Relaxed structures from a DFT study of AlCl3 adsorbed on hydroxylated hexagonal La2O3(0001), with 10.0 OH per nm²

They can include metastable forms and reference structures, such as a clean host or a free molecule. Learned potentials proposed many of the starting structures, and made any amorphous part.

A slab (AlCl3H12La36O60), relaxed in r2SCAN+rVV10 with the first 45 atoms held:
112
Lattice="11.7859 0 0 -5.893 10.2069 0 0 0 33" pbc="T T F"
O 1.963 1.134 5
O 5.891 1.134 5
O 9.82 1.134 5
O -0.001 4.536 5
O 3.927 4.536 5
O 7.856 4.536 5
O -1.966 7.938 5
O 1.963 7.938 5
O 5.891 7.938 5
La -0.001 2.267 5.603
La 3.928 2.267 5.603
La 7.856 2.267 5.603
La -1.965 5.67 5.603
La 1.963 5.67 5.603
La 5.892 5.67 5.603
La -3.93 9.072 5.603
La -0.001 9.072 5.603
La 3.928 9.072 5.603
O 3.926 0 7.106
O 7.855 0 7.106
O 11.784 0 7.106
O 1.962 3.402 7.106
O 5.891 3.402 7.106
O 9.82 3.402 7.106
O -0.002 6.805 7.106
O 3.926 6.805 7.106
O 7.855 6.805 7.106
La 1.96 1.131 8.585
La 5.888 1.131 8.585
La 9.817 1.131 8.585
La -0.005 4.533 8.585
La 3.924 4.533 8.585
La 7.853 4.533 8.585
La -1.969 7.936 8.585
La 1.96 7.936 8.585
La 5.888 7.936 8.585
O -0.004 2.265 9.241
O 3.924 2.265 9.241
O 7.853 2.265 9.241
O -1.968 5.668 9.241
O 1.96 5.668 9.241
O 5.889 5.668 9.241
O -3.933 9.07 9.241
O -0.004 9.07 9.241
O 3.924 9.07 9.241
O 5.888 7.934 10.935
O 5.872 1.041 11.013
O 1.909 1.177 11.023
O 9.87 1.197 11.032
O 3.976 4.556 11.099
O 7.776 4.566 11.076
O 1.941 7.904 11.145
O -1.899 7.875 11.151
O -0.002 4.563 11.329
La 3.909 2.221 11.686
La 7.838 2.224 11.697
La 5.882 5.787 11.731
La -3.977 9.094 11.7
La 0.015 9.068 11.683
La 4.008 9.13 11.718
La -0.006 2.218 11.799
La -2.079 5.623 11.769
La 2.06 5.639 11.777
O 6.043 9.914 13.13
O -4.046 7.146 13.247
O 4.073 7.294 13.246
O 5.834 2.701 13.251
O 3.602 0.083 13.438
O 8.13 0.233 13.403
O 2.482 3.198 13.351
O 9.159 3.29 13.361
H 5.875 3.585 13.692
O 0.044 8.613 14.057
O 5.834 5.174 14.209
O 1.76 5.819 14.179
O -1.661 5.897 14.186
O -0.136 2.353 14.322
La 1.895 1.301 14.719
La 5.906 7.79 14.727
La -2.174 8.079 14.749
La 5.881 0.714 14.838
La 2.233 8.037 14.809
La 9.557 1.438 14.911
La 3.707 4.546 14.946
La 8.04 4.722 14.876
La 0.003 4.561 15.049
O 7.337 2.528 15.736
O 4.451 9.489 15.662
O 4.082 2.094 15.764
O -4.116 9.409 15.851
O 3.879 6.69 16.164
O 7.91 6.691 16.209
O 1.81 10.013 16.297
O -1.9 3.633 16.37
O 1.785 3.586 16.385
O -1.012 9.286 16.589
H 4.196 9.331 16.579
H 4.075 2.254 16.714
H 7.408 2.4 16.688
O 0.423 7.066 16.66
H -0.105 7.914 16.807
H -4.264 9.106 16.752
H 7.7 6.827 17.139
H 1.398 9.854 17.152
H 1.974 3.523 17.326
H -2.037 3.659 17.321
H -1.568 9.581 17.315
H 0.893 6.885 17.493
Al 4.236 6.467 17.816
Cl 5.059 4.435 17.928
Cl 5.752 7.882 18.456
Cl 2.506 6.61 19.096
